Relaxed structures from a DFT study of an O vacancy holding one H in amorphous In-Ga oxide (In:Ga = 3:1)

They can include metastable forms and reference structures, such as a clean host or a free molecule. Learned potentials proposed many of the starting structures, and made any amorphous part.

A periodic cell (Ga18HIn54O107, charge +1), relaxed in r2SCAN:
180
Lattice="13.2832 0 0 0 13.2832 0 0 0 13.2832" pbc="T T T"
O 13.192 0.364 0.086
In 0.703 2.595 0.143
In 10.874 2.035 0.156
O 5.1 2.302 0.218
O 4 4.783 0.31
O 13.032 5.16 0.32
O 5.713 7.544 0.33
O 12.937 11.037 0.334
O 10.321 11.412 0.261
In 12.279 7.203 0.871
O 5.271 12.669 1.001
Ga 9.371 12.729 1.189
Ga 11.415 10.132 1.327
In 3.816 1.043 1.403
In 9.525 5.382 1.351
Ga 8.394 8.863 1.434
O 2.195 12.928 1.434
In 6.54 3.485 1.539
O 3.062 8.78 1.47
O 7.455 1.614 1.57
O 12.249 2.815 1.613
O 6.837 9.8 1.654
O 10.476 0.773 1.757
In 2.914 10.964 1.856
O 8.599 7.143 2.034
O 1.722 3.134 2.062
In 5.148 8.482 2.09
In 0.173 12.525 2.059
In 3.22 4.698 2.374
O 12.246 8.692 2.378
O 9.758 9.638 2.408
In 13.03 4.632 2.501
O 1.419 5.86 2.519
O 11.282 5.968 2.46
In 6.419 11.63 2.539
O 8.111 4.483 2.657
O 4.956 3.57 2.834
O 11.767 11.442 2.767
O 4.018 6.606 2.939
O 4.608 10.555 2.918
O 1.231 10.896 2.928
O 8.538 12.351 2.859
In 2.132 7.73 3.057
O 3.405 1.133 3.415
In 11.596 1.809 3.405
In 7.915 1.104 3.505
O 0.007 0.61 3.715
In 7.571 6.204 3.744
In 10.695 7.848 3.664
O 6.235 7.907 3.851
In 1.621 2.25 4.032
In 10.057 11.233 3.959
O 6.194 13.146 3.991
In 13.138 9.993 4.077
O 9.726 1.949 4.255
O 12.869 3.401 4.284
O 0.678 8.101 4.42
O 3.555 8.635 4.531
Ga 4.485 0.237 4.575
Ga 4.626 7.048 4.682
O 8.821 7.732 4.795
Ga 4.434 10.251 4.819
In 5.135 3.503 4.905
O 2.982 3.898 4.853
O 5.733 5.563 4.917
O 11.268 9.58 4.895
O 6.307 10.427 4.909
O 7.095 2.403 4.967
Ga 7.388 8.888 5.198
O 3.752 11.975 5.243
O 11.401 6.701 5.31
In 8.982 3.388 5.52
O 8.298 5.3 5.537
O 8.749 10.412 5.463
O 0.419 11.218 5.742
O 10.939 12.366 5.654
O 4.55 1.597 5.867
In 13.063 13.231 5.887
O 1.475 1.428 5.984
In 13.262 7.152 6.096
H 8.378 13.279 6.098
In 7.296 11.745 6.233
O 11.8 1.648 6.346
O 3.59 6.7 6.326
In 12.439 3.65 6.449
O 0.609 5.202 6.469
In 9.735 6.601 6.559
O 6.544 7.966 6.628
In 2.615 4.894 6.718
O 4.303 9.798 6.734
In 10.492 10.245 6.713
Ga 3.021 1.697 6.943
O 10.46 4.377 6.882
In 6.563 5.822 6.881
In 6.579 1.651 6.969
O 5.93 3.758 6.997
Ga 3.118 8.368 7.041
In 10.134 0.554 7.05
O 1.302 8.615 7.083
O 5.885 12.886 7.219
Ga 0.657 10.364 7.335
In 3.907 11.832 7.34
O 8.711 2.229 7.39
O 10.144 8.386 7.67
O 3.114 3.25 7.935
O 7.427 10.52 7.986
O 13.056 12.762 8.046
O 12.535 6.899 8.13
O 9.909 11.764 8.099
O 3.214 0.361 8.165
O 8.34 5.965 8.16
O 12.265 10.046 8.165
In 5.853 9.178 8.306
O 2.06 11.091 8.268
O 12.973 3.776 8.596
In 9.175 4.027 8.616
O 5.437 5.817 8.72
Ga 11.617 8.343 8.774
O 3.784 8.377 8.847
O 5.948 1.726 8.937
Ga 0.143 5.561 9.005
In 5.425 3.678 9.122
O 2.062 5.468 9.08
O 10.771 0.825 9.247
O 4.813 11.145 9.183
In 1.462 13.12 9.172
Ga 8.476 11.236 9.268
In 11.596 11.938 9.308
In 5.726 13.068 9.536
O 7.835 12.921 9.668
Ga 7.23 6.311 9.84
O 6.953 8.2 9.797
In 12.143 2.332 9.921
In 2.082 3.387 9.863
O 7.378 4.244 9.864
O 0.887 1.674 10.01
In 3.865 6.578 9.952
In 3.027 10.261 10.01
O 10.305 3.607 10.325
O 11.478 8.463 10.55
In 9.167 0.829 10.673
O 4.049 3.58 10.692
O 9.491 10.867 10.729
O 12.974 5.677 10.789
O 2.402 12.273 10.768
O 1.465 9.342 10.972
O 8.647 6.266 11.112
O 12.5 11.586 11.07
O 5.681 6.396 11.207
O 5.305 13.25 11.545
O 4.36 9.42 11.556
O 6.754 10.615 11.731
O 7.969 1.997 11.84
In 8.259 4.111 11.757
O 3 6.803 11.806
In 9.895 7.868 11.764
In 6.316 8.54 11.786
In 12.894 9.525 11.849
O 12.327 2.798 12.019
O 1.815 3.861 12.018
In 11.494 4.76 11.957
O 10.636 0.434 12.105
In 1.221 5.889 12.258
Ga 8.518 10.913 12.305
In 4.953 11.41 12.408
Ga 3.677 3.226 12.496
Ga 11.848 12.349 12.643
In 1.804 12.833 12.61
In 2.638 8.73 12.66
O 8.481 9.013 12.837
Ga 5.38 5.848 12.942
In 6.602 0.818 12.99
O 2.609 1.615 12.961
O 10.617 6.348 13.015
O 0.673 7.844 13.063
O 11.315 8.897 13.144
O 2.977 11 13.069
O 9.822 3.831 13.21
O 6.911 4.778 13.246
O 8.039 12.518 13.22

A periodic cell (Ga18HIn54O107, charge +1), relaxed in HSE06:
180
Lattice="13.2832 0 0 0 13.2832 0 0 0 13.2832" pbc="T T T"
O 13.185 0.358 0.083
In 10.877 2.048 0.14
In 0.705 2.593 0.13
O 5.089 2.279 0.225
O 3.999 4.771 0.304
O 13.033 5.178 0.312
O 5.687 7.539 0.34
O 12.94 11.044 0.329
O 10.338 11.43 0.286
In 12.272 7.215 0.86
O 5.265 12.665 0.987
Ga 9.378 12.732 1.198
Ga 11.416 10.14 1.334
In 3.812 1.008 1.385
In 9.546 5.396 1.357
O 2.186 12.909 1.439
In 6.536 3.482 1.539
O 3.058 8.772 1.472
Ga 8.4 8.862 1.469
O 7.436 1.618 1.577
O 12.26 2.822 1.585
O 10.451 0.811 1.742
O 6.843 9.784 1.72
In 2.902 10.945 1.866
O 1.718 3.142 2.059
O 8.64 7.149 2.074
In 5.145 8.481 2.105
In 0.166 12.518 2.062
In 3.225 4.695 2.363
O 11.301 5.966 2.448
O 12.232 8.688 2.378
O 9.764 9.65 2.427
In 13.041 4.636 2.483
O 1.433 5.849 2.531
In 6.416 11.639 2.515
O 8.099 4.513 2.624
O 4.975 3.616 2.842
O 11.765 11.447 2.777
O 4.606 10.565 2.917
O 1.218 10.895 2.924
O 8.552 12.361 2.871
O 4.014 6.602 2.951
In 2.144 7.715 3.064
O 3.417 1.134 3.39
In 11.59 1.83 3.373
In 7.92 1.105 3.501
O 13.265 0.62 3.693
In 10.694 7.862 3.668
In 7.578 6.2 3.752
O 6.239 7.886 3.855
In 1.623 2.244 4.003
In 10.061 11.235 3.973
O 6.191 13.15 3.951
In 13.14 9.991 4.077
O 9.726 1.98 4.233
O 12.853 3.405 4.261
O 0.689 8.107 4.411
O 3.583 8.636 4.524
Ga 4.493 0.238 4.556
Ga 4.63 7.039 4.688
O 8.821 7.731 4.81
Ga 4.452 10.255 4.824
In 5.142 3.506 4.906
O 2.992 3.874 4.855
O 5.734 5.56 4.944
O 11.275 9.595 4.897
O 6.319 10.419 4.938
O 7.1 2.394 4.969
Ga 7.383 8.875 5.209
O 11.4 6.732 5.315
O 3.784 11.979 5.254
In 8.975 3.383 5.525
O 8.297 5.294 5.533
O 8.763 10.412 5.483
O 0.407 11.234 5.734
O 10.933 12.37 5.682
O 4.562 1.595 5.849
O 1.488 1.411 5.932
In 13.064 13.245 5.869
In 13.269 7.156 6.086
H 8.385 13.273 6.116
O 11.808 1.652 6.349
O 3.569 6.696 6.319
In 7.314 11.725 6.263
In 12.419 3.664 6.423
O 0.603 5.204 6.43
In 9.731 6.605 6.549
O 6.542 7.957 6.641
In 2.598 4.886 6.686
O 4.305 9.801 6.742
In 10.505 10.242 6.719
Ga 3.018 1.707 6.904
O 10.447 4.383 6.864
In 6.566 5.811 6.894
In 6.579 1.65 6.963
O 5.939 3.747 7.009
Ga 3.122 8.369 7.039
O 1.313 8.634 7.049
In 10.149 0.568 7.055
O 5.912 12.886 7.227
Ga 0.677 10.378 7.318
In 3.925 11.84 7.346
O 8.722 2.232 7.388
O 10.177 8.379 7.662
O 3.083 3.253 7.9
O 7.422 10.524 8.018
O 13.104 12.788 8.035
O 3.211 0.371 8.123
O 12.588 6.925 8.131
O 9.94 11.736 8.142
O 8.341 5.964 8.156
O 12.288 10.053 8.156
In 5.848 9.178 8.301
O 2.074 11.099 8.265
O 12.911 3.805 8.555
In 9.184 4.039 8.61
O 5.44 5.795 8.736
Ga 11.64 8.348 8.776
O 3.782 8.371 8.841
O 5.981 1.712 8.935
Ga 0.138 5.554 9.003
In 5.462 3.662 9.14
O 2.053 5.448 9.094
O 10.79 0.841 9.243
O 4.805 11.165 9.191
In 1.496 13.159 9.165
Ga 8.51 11.197 9.295
In 11.662 11.963 9.266
In 5.784 13.055 9.536
O 7.878 12.879 9.731
Ga 7.226 6.317 9.849
O 6.898 8.195 9.809
In 12.149 2.371 9.901
In 2.119 3.393 9.857
O 7.396 4.25 9.87
In 3.863 6.583 9.942
O 0.891 1.72 9.954
In 3.008 10.273 10.008
O 10.302 3.617 10.313
O 11.481 8.44 10.55
In 9.189 0.855 10.666
O 4.066 3.529 10.688
O 12.97 5.649 10.785
O 9.408 10.7 10.776
O 2.359 12.285 10.78
O 1.449 9.382 10.992
O 8.634 6.287 11.119
O 12.43 11.569 11.069
O 5.657 6.394 11.217
O 4.311 9.424 11.547
O 5.343 13.235 11.535
O 7.979 1.998 11.836
In 8.262 4.119 11.761
O 2.965 6.811 11.773
In 9.881 7.9 11.768
In 6.249 8.525 11.789
In 12.874 9.529 11.843
O 6.688 10.57 11.833
O 12.325 2.806 12.005
O 1.826 3.855 12.018
In 11.494 4.77 11.966
O 10.622 0.442 12.113
In 1.21 5.882 12.239
Ga 8.456 10.88 12.335
In 4.912 11.427 12.407
Ga 3.677 3.208 12.498
Ga 11.83 12.348 12.648
In 1.776 12.812 12.629
In 2.612 8.725 12.656
Ga 5.378 5.838 12.949
O 8.478 9.001 12.887
In 6.614 0.815 12.989
O 2.594 1.601 12.968
O 10.613 6.362 13.006
O 0.664 7.835 13.051
O 11.319 8.908 13.146
O 2.969 11.003 13.085
O 9.828 3.847 13.205
O 6.889 4.749 13.23
O 8.028 12.494 13.252

A periodic cell (Ga18HIn54O107, charge +1), relaxed in r2SCAN:
180
Lattice="13.2832 0 0 0 13.2832 0 0 0 13.2832" pbc="T T T"
O 13.268 0.365 0.087
In 0.772 2.568 0.15
In 10.953 2.083 0.213
O 5.081 2.345 0.231
O 10.24 11.373 0.222
O 4.067 4.825 0.32
O 5.722 7.586 0.305
O 13.012 5.226 0.367
O 12.881 11.06 0.424
In 12.243 7.235 0.877
O 5.324 12.714 0.978
Ga 9.369 12.816 1.055
In 9.453 5.383 1.317
Ga 11.364 10.148 1.318
Ga 8.317 8.824 1.36
In 3.711 1.202 1.464
O 7.488 1.64 1.486
In 6.543 3.51 1.504
O 3.016 8.775 1.485
O 2.21 12.953 1.455
O 6.793 9.808 1.59
O 12.372 2.811 1.662
O 10.537 0.756 1.753
In 2.855 10.969 1.879
O 2.012 2.932 1.984
O 8.462 7.109 1.964
In 5.109 8.483 2.073
In 0.157 12.555 2.083
In 3.263 4.68 2.363
O 12.197 8.732 2.399
O 9.695 9.566 2.359
In 12.922 4.697 2.548
O 11.2 6.007 2.478
In 6.366 11.626 2.505
O 1.419 5.75 2.61
O 8.112 4.441 2.67
O 8.462 12.356 2.663
O 4.983 3.518 2.834
O 11.671 11.484 2.822
O 4.001 6.595 2.919
O 4.57 10.566 2.901
O 1.193 10.954 2.997
In 2.094 7.685 3.053
In 7.853 1.125 3.413
In 11.651 1.789 3.432
O 3.442 1.08 3.496
In 7.547 6.171 3.727
In 10.669 7.856 3.677
O 0.068 0.604 3.787
O 6.207 7.882 3.82
In 9.859 11.145 3.818
In 1.692 2.289 4.043
In 13.071 10.014 4.082
O 6.271 13.065 4.098
O 9.72 1.912 4.189
O 12.901 3.388 4.307
O 0.624 8.111 4.394
O 3.529 8.617 4.491
Ga 4.537 0.205 4.632
Ga 4.598 7.031 4.669
O 8.806 7.696 4.78
Ga 4.401 10.224 4.799
O 6.269 10.382 4.85
In 5.158 3.492 4.905
O 3.016 3.902 4.862
O 5.724 5.559 4.906
O 11.172 9.706 4.915
H 9.482 0.511 5.027
O 7.109 2.367 4.956
Ga 7.328 8.834 5.15
O 11.41 6.782 5.339
O 3.742 11.953 5.258
O 8.685 10.337 5.389
In 8.989 3.352 5.492
O 8.295 5.261 5.516
O 9.277 12.974 5.559
O 0.232 11.26 5.79
O 4.585 1.589 5.897
In 0.04 0.05 5.993
In 7.306 11.78 6.04
O 1.528 1.557 6.063
In 0.024 7.122 6.098
O 11.766 1.49 6.29
O 3.574 6.701 6.319
In 12.469 3.578 6.473
O 0.619 5.166 6.478
In 9.743 6.501 6.548
O 6.539 7.949 6.613
In 2.63 4.879 6.739
O 4.309 9.765 6.716
In 10.281 9.995 6.76
O 10.479 4.307 6.857
In 6.564 5.813 6.872
Ga 3.108 1.713 7.018
In 6.582 1.675 6.993
O 5.941 3.762 6.986
Ga 3.119 8.355 7.072
O 1.302 8.629 7.052
O 6.003 12.886 7.139
Ga 0.616 10.353 7.347
In 3.922 11.793 7.335
In 10.155 0.66 7.379
O 8.692 2.228 7.396
O 10.108 8.23 7.772
O 7.531 10.505 7.856
O 10.015 11.763 7.934
O 3.174 3.266 7.99
O 8.336 5.933 8.139
O 12.572 6.862 8.132
O 13.055 12.774 8.101
O 3.224 0.309 8.162
O 12.228 9.986 8.165
In 5.904 9.193 8.27
O 2.051 11.073 8.251
O 12.965 3.723 8.613
In 9.181 4.018 8.64
O 5.442 5.834 8.712
Ga 11.652 8.277 8.8
O 5.785 1.714 8.895
O 3.793 8.376 8.862
Ga 0.151 5.513 9.016
In 5.414 3.696 9.119
O 2.064 5.452 9.086
O 4.876 11.123 9.13
Ga 8.494 11.342 9.12
In 1.48 13.104 9.224
In 11.6 11.839 9.343
O 10.769 0.748 9.429
O 7.862 13.032 9.46
In 5.734 13.065 9.521
Ga 7.228 6.308 9.823
O 6.992 8.217 9.766
In 2.096 3.386 9.906
O 7.365 4.235 9.851
In 12.141 2.304 10.009
In 3.866 6.562 9.963
In 3.055 10.241 9.994
O 0.911 1.664 10.056
O 10.351 3.675 10.341
O 11.459 8.501 10.558
O 9.531 11.145 10.626
O 4.061 3.671 10.71
O 12.988 5.697 10.8
O 2.471 12.234 10.767
In 9.107 0.551 10.925
O 1.483 9.341 10.977
O 8.659 6.239 11.076
O 12.55 11.55 11.106
O 5.705 6.431 11.194
O 5.298 13.233 11.514
O 4.391 9.461 11.556
In 8.295 4.069 11.723
In 9.893 7.817 11.738
In 6.339 8.575 11.748
O 6.815 10.658 11.711
O 7.919 1.996 11.78
O 2.997 6.825 11.813
In 12.913 9.504 11.865
In 11.5 4.78 11.958
O 12.377 2.837 12.067
O 1.838 3.9 12.072
O 10.745 0.458 12.194
In 1.215 5.92 12.286
Ga 8.594 10.92 12.254
In 4.987 11.414 12.438
Ga 3.7 3.281 12.499
In 1.898 12.854 12.61
In 2.66 8.75 12.663
Ga 11.926 12.365 12.661
O 8.494 9.013 12.764
O 2.652 1.602 12.865
Ga 5.444 5.88 12.934
O 8.181 12.716 12.899
In 6.535 0.863 12.962
O 10.597 6.349 13.03
O 0.67 7.878 13.097
O 11.306 8.905 13.139
O 2.997 10.997 13.1
O 9.843 3.82 13.219
O 6.984 4.815 13.238

A periodic cell (Ga18HIn54O107, charge +1), relaxed in HSE06:
180
Lattice="13.2832 0 0 0 13.2832 0 0 0 13.2832" pbc="T T T"
O 13.264 0.34 0.105
In 10.904 2.074 0.205
O 5.083 2.306 0.24
In 0.739 2.571 0.163
O 10.246 11.341 0.249
O 4.03 4.812 0.301
O 5.688 7.569 0.288
O 13.046 5.2 0.352
O 12.891 11.047 0.427
In 12.29 7.205 0.881
O 5.333 12.69 0.968
Ga 9.382 12.776 1.083
Ga 11.397 10.109 1.313
In 3.825 1.011 1.405
In 9.519 5.363 1.358
Ga 8.326 8.777 1.354
O 7.449 1.647 1.51
In 6.531 3.516 1.518
O 3.017 8.764 1.47
O 2.211 12.902 1.472
O 12.29 2.811 1.646
O 6.817 9.772 1.628
O 10.478 0.775 1.763
O 8.431 7.055 1.926
In 2.843 10.919 1.872
O 1.757 3.143 2.063
In 5.12 8.463 2.064
In 0.151 12.535 2.1
In 3.232 4.725 2.338
O 9.725 9.485 2.344
O 12.229 8.703 2.4
In 13.028 4.637 2.519
O 11.261 5.983 2.48
In 6.375 11.597 2.507
O 1.417 5.847 2.59
O 8.118 4.444 2.657
O 8.473 12.319 2.697
O 4.977 3.64 2.832
O 11.662 11.451 2.817
O 3.995 6.629 2.934
O 4.57 10.545 2.885
O 1.189 10.931 2.995
In 2.105 7.731 3.084
In 7.855 1.121 3.415
O 3.462 1.151 3.414
In 11.618 1.801 3.414
In 7.552 6.168 3.719
In 10.732 7.814 3.684
O 0.019 0.602 3.772
O 6.212 7.881 3.823
In 9.85 11.04 3.77
In 1.684 2.298 4.025
O 6.234 13.095 4.013
In 13.073 10.022 4.099
O 9.705 1.895 4.224
O 12.863 3.382 4.313
O 0.638 8.141 4.426
O 3.54 8.638 4.54
Ga 4.52 0.238 4.581
Ga 4.607 7.04 4.676
O 8.825 7.697 4.747
Ga 4.435 10.247 4.792
O 6.309 10.4 4.828
O 7.098 2.38 4.944
In 5.147 3.52 4.893
O 3.01 3.894 4.881
O 5.734 5.576 4.922
O 11.183 9.687 4.913
H 9.373 0.528 5.124
Ga 7.345 8.828 5.141
O 3.771 11.976 5.238
O 11.425 6.79 5.372
O 8.716 10.348 5.405
In 8.97 3.358 5.5
O 8.293 5.271 5.511
O 9.144 13.06 5.727
O 0.208 11.286 5.794
O 4.58 1.603 5.856
In 0.017 0.073 5.992
O 1.554 1.51 6
In 0.04 7.14 6.116
In 7.321 11.771 6.069
O 3.57 6.708 6.319
O 11.766 1.501 6.36
In 12.434 3.615 6.453
O 0.618 5.182 6.467
In 9.732 6.512 6.536
O 6.56 7.959 6.613
In 2.621 4.889 6.726
O 4.349 9.804 6.713
O 10.457 4.332 6.849
In 10.322 10.009 6.758
In 6.562 5.815 6.879
Ga 3.108 1.732 6.979
In 6.574 1.692 6.967
O 5.929 3.771 6.983
Ga 3.14 8.391 7.027
O 1.326 8.667 7.038
O 6.011 12.904 7.113
Ga 0.638 10.385 7.345
In 3.947 11.825 7.321
In 10.131 0.71 7.429
O 8.676 2.281 7.416
O 10.138 8.238 7.746
O 7.529 10.524 7.875
O 3.148 3.274 7.962
O 10.053 11.748 7.963
O 3.228 0.332 8.126
O 8.327 5.944 8.141
O 13.113 12.767 8.105
O 12.63 6.898 8.154
O 12.254 9.992 8.168
O 2.083 11.094 8.241
In 5.912 9.205 8.263
O 12.916 3.749 8.577
In 9.183 4.047 8.648
O 5.432 5.818 8.714
Ga 11.662 8.285 8.798
O 3.804 8.4 8.829
O 5.786 1.719 8.865
Ga 0.153 5.505 9.016
In 5.43 3.694 9.13
O 2.066 5.437 9.104
O 4.875 11.167 9.133
Ga 8.522 11.359 9.116
In 1.521 13.147 9.218
In 11.658 11.864 9.322
O 10.798 0.754 9.449
O 7.887 13.053 9.437
In 5.765 13.086 9.509
Ga 7.225 6.312 9.835
O 6.954 8.216 9.77
In 2.135 3.388 9.903
O 7.37 4.244 9.863
In 3.864 6.603 9.927
O 0.916 1.706 10.006
In 12.15 2.342 9.989
In 3.049 10.264 9.98
O 10.362 3.702 10.33
O 11.435 8.488 10.554
O 4.08 3.565 10.721
O 9.476 11.194 10.668
O 12.991 5.662 10.8
O 2.443 12.262 10.786
In 9.134 0.498 10.932
O 1.484 9.38 10.982
O 8.648 6.244 11.092
O 12.498 11.513 11.115
O 5.681 6.432 11.182
O 4.363 9.463 11.531
O 5.358 13.227 11.509
In 8.287 4.063 11.733
In 6.298 8.56 11.744
O 7.979 1.97 11.783
O 2.981 6.825 11.768
In 9.905 7.788 11.765
In 12.905 9.476 11.844
O 6.783 10.614 11.798
In 11.51 4.761 11.968
O 12.354 2.809 12.066
O 1.839 3.862 12.063
O 10.727 0.423 12.236
In 1.229 5.888 12.259
Ga 8.569 10.897 12.285
In 4.968 11.421 12.408
Ga 3.692 3.238 12.52
In 2.651 8.735 12.642
In 1.859 12.83 12.637
Ga 11.912 12.334 12.677
O 8.516 8.996 12.769
Ga 5.415 5.858 12.912
In 6.582 0.872 12.953
O 2.629 1.594 12.973
O 10.63 6.327 13.041
O 8.17 12.681 12.955
O 0.677 7.848 13.054
O 11.342 8.871 13.141
O 3.01 11.001 13.099
O 9.827 3.826 13.218
O 6.912 4.753 13.197

A periodic cell (Ga18HIn54O107, charge +1), relaxed in r2SCAN:
180
Lattice="13.2832 0 0 0 13.2832 0 0 0 13.2832" pbc="T T T"
O 0.132 0.386 0.057
O 5.133 2.344 0.227
In 0.712 2.629 0.166
In 10.83 2.087 0.346
O 4.001 4.811 0.28
O 13.052 5.111 0.324
O 5.678 7.534 0.297
O 12.821 11.059 0.289
O 9.941 11.1 0.416
In 12.313 7.18 0.875
O 5.33 12.68 0.997
Ga 9.444 12.746 1.094
Ga 11.361 10.087 1.287
In 9.493 5.391 1.356
Ga 8.389 8.815 1.387
In 3.897 1.085 1.466
O 3.059 8.785 1.457
O 2.282 12.934 1.483
O 7.443 1.645 1.571
In 6.567 3.517 1.582
O 6.853 9.8 1.579
O 12.259 2.778 1.72
O 8.389 7.064 1.914
In 2.948 10.962 1.863
O 10.322 0.846 1.956
O 1.691 3.176 2.089
In 5.164 8.466 2.06
In 0.208 12.519 2.054
In 3.193 4.739 2.325
O 12.289 8.696 2.346
In 13.029 4.623 2.536
O 1.389 5.897 2.504
O 11.269 5.972 2.464
O 9.762 9.427 2.466
In 6.438 11.595 2.558
O 8.152 4.453 2.733
O 11.724 11.44 2.67
O 4.909 3.59 2.797
O 8.506 12.307 2.766
O 3.999 6.627 2.923
O 4.636 10.51 2.906
O 1.21 10.85 2.853
In 2.115 7.76 3.057
O 3.41 1.179 3.448
In 7.93 1.06 3.465
In 11.595 1.776 3.536
O 0.037 0.59 3.714
In 7.551 6.233 3.737
In 10.754 7.815 3.689
O 6.209 7.944 3.859
In 10.017 11.144 3.857
O 6.165 13.158 3.957
In 1.621 2.264 4.063
In 13.138 9.989 4.059
O 12.876 3.398 4.34
O 9.694 1.83 4.448
O 0.659 8.087 4.435
Ga 4.473 0.225 4.582
O 3.526 8.641 4.558
Ga 4.608 7.055 4.667
O 8.823 7.723 4.762
Ga 4.474 10.233 4.811
O 7.039 2.427 4.877
In 5.085 3.521 4.872
O 2.943 3.908 4.88
O 5.718 5.575 4.885
O 11.294 9.548 4.875
O 6.335 10.476 4.909
Ga 7.411 8.919 5.2
O 3.724 11.949 5.199
O 11.405 6.662 5.34
O 8.763 10.391 5.436
In 8.873 3.436 5.499
O 8.255 5.348 5.55
O 10.982 12.271 5.494
O 0.453 11.201 5.726
O 4.518 1.597 5.864
In 13.072 13.206 5.894
O 1.482 1.396 6.013
In 13.261 7.134 6.121
In 7.392 11.895 6.158
O 11.73 1.575 6.264
O 3.595 6.681 6.325
In 9.844 0.524 6.428
In 12.385 3.6 6.485
O 0.574 5.182 6.578
In 9.713 6.605 6.567
O 6.573 7.984 6.626
O 4.33 9.782 6.721
In 10.512 10.261 6.671
In 2.6 4.886 6.755
In 6.519 1.657 6.888
O 10.42 4.353 6.864
In 6.533 5.837 6.87
Ga 3.02 1.676 6.973
O 5.878 3.768 6.958
Ga 3.138 8.357 7.023
O 1.32 8.593 7.094
O 5.84 12.88 7.186
Ga 0.675 10.337 7.318
In 3.895 11.795 7.291
O 8.62 2.25 7.355
O 10.136 8.405 7.639
O 3.108 3.226 7.957
O 7.426 10.584 7.951
O 9.925 11.787 8.049
O 13.099 12.84 8.024
O 12.273 10.071 8.124
O 3.28 0.349 8.228
O 8.32 5.947 8.162
O 12.525 6.915 8.158
In 5.89 9.201 8.29
O 2.059 11.098 8.262
O 12.929 3.716 8.617
In 9.161 3.984 8.617
O 5.414 5.81 8.703
Ga 11.604 8.378 8.745
O 3.799 8.384 8.836
O 5.968 1.73 8.9
H 7.806 0.536 8.954
Ga 0.12 5.521 8.97
In 5.418 3.683 9.099
O 2.05 5.442 9.081
O 4.807 11.141 9.163
Ga 8.482 11.342 9.166
In 11.602 12.066 9.234
In 1.468 13.113 9.204
In 5.382 13.165 9.507
O 7.732 13.086 9.587
O 10.813 0.708 9.779
Ga 7.247 6.29 9.834
O 6.97 8.193 9.782
In 2.075 3.37 9.877
O 7.358 4.224 9.862
In 3.87 6.585 9.934
In 12.108 2.316 10.002
In 3.047 10.248 10
O 0.889 1.658 10.075
O 10.337 3.714 10.335
O 11.383 8.588 10.509
O 4.058 3.522 10.685
O 12.964 5.653 10.771
O 9.374 11.35 10.77
O 2.523 12.307 10.751
O 1.471 9.384 10.989
O 12.593 11.619 10.967
In 9.212 0.365 11.133
O 8.658 6.211 11.104
O 5.695 6.378 11.187
O 4.38 9.422 11.552
O 5.273 13.257 11.552
In 8.299 4.037 11.723
In 9.915 7.773 11.75
O 8.062 1.936 11.834
O 2.981 6.811 11.765
In 6.334 8.518 11.772
In 12.876 9.528 11.811
O 6.793 10.602 11.775
O 1.813 3.856 12.014
In 11.496 4.727 11.96
O 12.266 2.732 12.119
In 1.213 5.884 12.225
Ga 8.528 10.852 12.401
In 5.009 11.397 12.431
Ga 3.703 3.248 12.497
Ga 12.178 12.468 12.539
In 2.051 12.926 12.617
O 10.674 0.223 12.663
In 2.649 8.723 12.651
O 8.456 8.894 12.761
Ga 5.431 5.825 12.926
In 6.59 0.879 12.981
O 2.673 1.675 13.032
O 10.649 6.314 13.035
O 0.673 7.83 13.027
O 8.13 12.698 13.005
O 11.332 8.847 13.111
O 3.025 11.017 13.075
O 6.948 4.749 13.238
O 9.804 3.833 13.251
